Relaxed structures from a DFT study of an O vacancy near the interface of amorphous SiO2 on amorphous InGaZnO4 (model 2)

They can include metastable forms and reference structures, such as a clean host or a free molecule. Learned potentials proposed many of the starting structures, and made any amorphous part.

A reaction's end (Ga20H2In20O149Si35Zn20), relaxed in HSE06:
246
Lattice="11 0 0 0 11 0 0 0 26.7144" pbc="T T T"
In 8.327 5.659 0.042
O 6.937 1.383 0.14
In 10.971 9.027 0.069
O 3.506 9.053 0.118
Zn 8.998 1.133 0.201
O 7.2 3.873 0.529
Zn 10.701 3.494 0.607
O 6.707 6.847 0.714
O 6.81 9.416 0.903
Zn 5.879 0.08 0.984
O 9.725 10.541 0.991
Ga 2.524 10.528 1.086
Zn 2.659 7.573 1.226
O 9.758 7.84 1.336
O 9.499 2.378 1.749
Zn 2.342 2.566 1.721
O 3.949 6.243 1.684
O 4.202 0.021 1.786
O 1.43 9.183 1.796
O 0.98 4.078 2.016
O 9.032 5.291 2.037
O 1.623 0.86 2.138
Zn 10.71 6.527 2.32
In 8.494 9.219 2.269
Zn 10.559 0.729 2.417
In 7.877 3.384 2.585
In 5.717 6.615 2.559
O 1.492 6.848 2.95
O 3.509 3.339 2.977
In 2.835 5.257 3.178
O 6.616 1.982 3.412
O 7.442 7.607 3.427
Ga 4.52 10.271 3.467
O 6.724 5.044 3.624
Ga 1.606 8.617 3.62
O 8.944 10.754 3.584
O 3.495 8.759 3.709
O 6.326 10.199 3.698
In 0.043 3.625 3.798
Ga 8.464 5.945 3.773
Zn 4.817 2.406 4.033
O 0.154 1.654 4.197
Zn 1.926 0.866 4.269
O 10.068 6.634 4.335
O 9.118 4.031 4.37
O 4.41 6.262 4.401
O 3.862 0.638 4.509
Ga 7.363 0.614 4.471
O 0.969 10.045 4.634
Zn 6.763 8.647 5.02
Zn 10.147 0.143 5.136
O 1.501 4.656 5.074
Ga 5.708 5.141 5.316
Ga 3.676 7.708 5.439
O 4.524 3.68 5.59
O 1.721 7.809 5.577
O 8.653 1.321 5.663
O 4.979 8.999 5.922
In 0.214 6.296 6.047
Ga 2.733 3.643 6.14
O 6.601 6.694 6.123
O 7.92 9.672 6.148
O 6.167 1.03 6.216
O 2.294 1.845 6.25
In 8.994 3.231 6.392
O 7.025 4.207 6.392
In 4.376 0.075 6.514
Ga 1.211 9.517 6.49
H 10.092 8.137 6.673
O 0.016 10.927 6.931
O 3.923 6.715 7.032
O 9.514 5.304 7.084
Zn 7.839 0.401 7.314
Zn 6.141 2.706 7.299
Ga 7.69 5.761 7.325
O 2.793 9.969 7.275
Ga 0.87 1.494 7.418
O 10.836 3.009 7.401
Ga 8.837 8.777 7.424
Zn 5.538 7.769 7.47
O 2.758 4.142 7.901
H 0.679 8.659 7.882
O 8.029 2.27 8.145
O 1.021 6.165 8.107
Ga 2.934 5.978 8.362
O 8.062 7.384 8.355
O 4.456 0.656 8.601
Zn 10.945 4.565 8.58
O 8.438 10.063 8.751
Zn 3.325 2.54 8.894
O 5.376 3.096 9.014
O 5.441 8.786 9.029
O 1.647 1.47 9.088
O 7.211 5.184 9.081
In 3.589 9.752 9.195
Ga 0.746 7.912 9.329
O 2.618 7.76 9.618
Ga 8.614 2.726 9.808
O 4.16 5.769 9.798
Ga 8.702 6.193 9.797
Ga 5.643 4.67 9.929
Zn 9.841 10.57 10.008
O 9.521 4.41 10.123
O 10.299 7.145 10.136
O 9.959 1.518 10.178
In 7.058 8.959 10.271
O 0.488 9.591 10.25
In 5.289 1.373 10.427
Ga 0.686 2.011 10.537
O 3.705 2.654 10.874
O 1.065 3.808 10.888
O 7.365 2.185 11.1
O 3.513 10.609 11.076
Ga 3.711 7.086 11.154
O 7.899 7.136 11.176
O 6.122 10.651 11.285
O 8.713 9.756 11.519
Ga 2.755 3.92 11.698
O 5.923 4.775 11.754
O 5.333 7.87 11.843
In 1.62 10.179 11.843
Zn 10.605 4.695 11.906
O 0.925 1.153 12.132
In 9.675 7.994 12.211
O 3.007 5.696 12.25
O 2.766 8.3 12.331
In 7.653 0.429 12.415
Zn 6.91 3.408 12.679
In 4.457 9.644 12.725
In 6.709 6.437 12.773
O 10.81 6.364 12.754
Zn 1.46 7.135 13.218
O 0.336 9.046 13.382
O 6.198 1.829 13.474
O 2.618 3.457 13.475
O 10.343 3.489 13.612
O 8.07 4.738 13.565
O 8.188 7.593 13.823
O 2.43 10.537 13.85
O 8.963 0.69 13.872
In 0.966 2.152 13.908
O 5.581 10.484 14.191
In 3.466 5.133 14.279
O 5.284 6.253 14.412
Si 1.144 9.884 14.547
Si 9.174 4.095 14.587
Si 5.612 0.999 14.745
O 0.155 0.087 15.034
O 2.177 6.558 15.091
O 4.171 1.577 15.22
Si 9.52 10.971 15.168
O 8.321 3.012 15.441
Si 8.187 8.098 15.357
O 9.002 9.473 15.368
Si 5.32 7.251 15.721
O 4.053 8.253 15.661
O 1.65 2.484 15.751
O 9.864 5.004 15.761
O 6.623 8.158 15.797
O 1.478 8.969 15.829
O 6.591 1.154 16.04
Si 3.179 2.438 16.135
Si 2.546 7.798 16.086
O 3.88 4.014 16.163
O 9.165 0.765 16.518
Si 7.977 1.847 16.497
O 8.858 7.207 16.504
O 5.127 6.226 16.959
Si 9.404 5.819 17.086
Si 4.663 4.759 17.433
O 3.193 1.958 17.665
O 2.571 7.488 17.653
O 5.923 3.895 17.858
O 8.254 5.046 17.917
O 7.958 2.409 18.007
O 10.563 6.163 18.158
O 0.772 0.779 18.401
Si 7.399 3.822 18.518
O 3.651 4.852 18.658
Si 2.043 1.765 18.776
Si 2.586 7.906 19.212
O 9.892 9.768 19.24
O 1.421 3.175 19.257
O 2.998 9.444 19.45
Si 10.874 0.048 19.549
Si 10.864 6.538 19.711
O 1.136 7.521 19.781
O 2.916 1.067 19.952
O 3.649 7.042 20.047
O 7.359 3.851 20.125
Si 3.801 5.45 20.162
O 9.933 1.125 20.329
O 9.699 7.423 20.425
O 0.136 5.136 20.494
Si 2.572 10.597 20.512
Si 9.306 8.986 20.581
O 0.976 10.511 20.619
Si 1.268 3.981 20.65
O 5.257 5.229 20.741
O 7.715 9.047 20.937
O 2.659 4.728 21.032
Si 6.494 4.433 21.364
Si 9.402 0.583 21.769
O 0.989 2.86 21.777
O 9.832 9.975 21.812
O 7.783 0.526 21.876
O 3.209 10.46 21.959
O 7.356 5.465 22.22
Si 7.261 10 22.199
O 5.881 3.236 22.251
O 5.671 9.867 22.292
O 10.037 1.514 22.917
Si 4.418 10.588 22.995
Si 0.456 2.26 23.167
O 4.872 1.088 23.356
O 9.615 4.974 23.392
O 8.815 7.384 23.358
Si 8.257 5.863 23.494
Si 5.302 2.61 23.601
O 7.856 9.712 23.688
O 1.369 1.21 24.015
O 3.948 3.345 24.163
O 0.464 3.473 24.216
O 0.926 5.996 24.285
O 3.917 9.889 24.348
Si 8.869 8.641 24.375
Si 10.766 4.883 24.492
O 6.443 2.776 24.749
O 3.203 7.344 24.789
O 10.298 9.147 24.848
O 7.524 5.602 24.877
Si 2.049 6.369 25.386
Si 3.997 8.644 25.359
O 5.572 8.289 25.463
Si 1.188 1.268 25.639
Si 3.448 3.511 25.688
O 8.155 8.143 25.771
O 2.762 4.955 25.887
O 10.203 4.888 26.032
O 10.767 1.824 26.172
O 2.352 2.372 26.23
O 1.52 10.816 26.249
Si 6.328 2.837 26.366
Si 6.744 8.2 26.537
O 4.73 3.14 26.649
O 1.302 7.134 26.593
